Relaxed crystal structures

Y2ScH6 (Immm), relaxed in r2SCAN:
{"group": "Immm", "cell": {"a": 3.583, "b": 10.748, "c": 5.055}, "sites": [["Sc", "2a", 0, 0, 0], ["Y", "4g", 0, 0.3367, 0], ["H", "4j", 0.5, 0, 0.2295], ["H", "8l", 0, 0.1615, 0.2394]]}

CaY2H6 (Immm), relaxed in r2SCAN:
{"group": "Immm", "cell": {"a": 3.71, "b": 11.172, "c": 5.261}, "sites": [["Ca", "2a", 0, 0, 0], ["Y", "4g", 0, 0.3323, 0], ["H", "4j", 0.5, 0, 0.2664], ["H", "8l", 0, 0.1713, 0.2571]]}

LaY2H6 (Immm), relaxed in r2SCAN:
{"group": "Immm", "cell": {"a": 3.777, "b": 11.365, "c": 5.379}, "sites": [["La", "2a", 0, 0, 0], ["Y", "4g", 0, 0.3301, 0], ["H", "4j", 0.5, 0, 0.2754], ["H", "8l", 0, 0.1723, 0.2616]]}

CeY2H6 (Immm), relaxed in r2SCAN:
{"group": "Immm", "cell": {"a": 3.745, "b": 11.292, "c": 5.32}, "sites": [["Ce", "2a", 0, 0, 0], ["Y", "4g", 0, 0.3314, 0], ["H", "4j", 0.5, 0, 0.2678], ["H", "8l", 0, 0.1707, 0.2573]]}

Y2ScH6 (I4/mmm), relaxed in r2SCAN:
{"group": "I4/mmm", "cell": {"a": 3.574, "c": 15.236}, "sites": [["Sc", "2a", 0, 0, 0], ["Y", "4e", 0, 0, 0.3375], ["H", "4d", 0, 0.5, 0.25], ["H", "8g", 0, 0.5, 0.0751]]}

CeY2H6 (I4/mmm), relaxed in r2SCAN:
{"group": "I4/mmm", "cell": {"a": 3.75, "c": 16.074}, "sites": [["Ce", "2a", 0, 0, 0], ["Y", "4e", 0, 0, 0.3303], ["H", "4d", 0, 0.5, 0.25], ["H", "8g", 0, 0.5, 0.0916]]}

LaY2H6 (I4/mmm), relaxed in r2SCAN:
{"group": "I4/mmm", "cell": {"a": 3.76, "c": 16.292}, "sites": [["La", "2a", 0, 0, 0], ["Y", "4e", 0, 0, 0.3291], ["H", "4d", 0, 0.5, 0.25], ["H", "8g", 0, 0.5, 0.0938]]}

LaY2H6 (P4/mmm), relaxed in r2SCAN:
{"group": "P4/mmm", "cell": {"a": 3.761, "c": 16.286}, "sites": [["La", "2h", 0.5, 0.5, 0.1716], ["Y", "1a", 0, 0, 0], ["Y", "2g", 0, 0, 0.3426], ["Y", "1d", 0.5, 0.5, 0.5], ["H", "4i", 0, 0.5, 0.0774], ["H", "4i", 0, 0.5, 0.2655], ["H", "4i", 0, 0.5, 0.4213]]}

LaY2H6 (P-62m), relaxed in r2SCAN:
{"group": "P-62m", "cell": {"a": 6.034, "c": 3.478}, "sites": [["La", "1b", 0, 0, 0.5], ["Y", "2c", "1/3", "2/3", 0], ["H", "3f", 0.2754, 0, 0], ["H", "3g", 0.5772, 0, 0.5]]}

CaH2 (P-62m), relaxed in r2SCAN:
{"group": "P-62m", "cell": {"a": 5.882, "c": 3.503}, "sites": [["Ca", "1b", 0, 0, 0.5], ["Ca", "2c", "1/3", "2/3", 0], ["H", "3f", 0.2537, 0, 0], ["H", "3g", 0.5821, 0, 0.5]]}
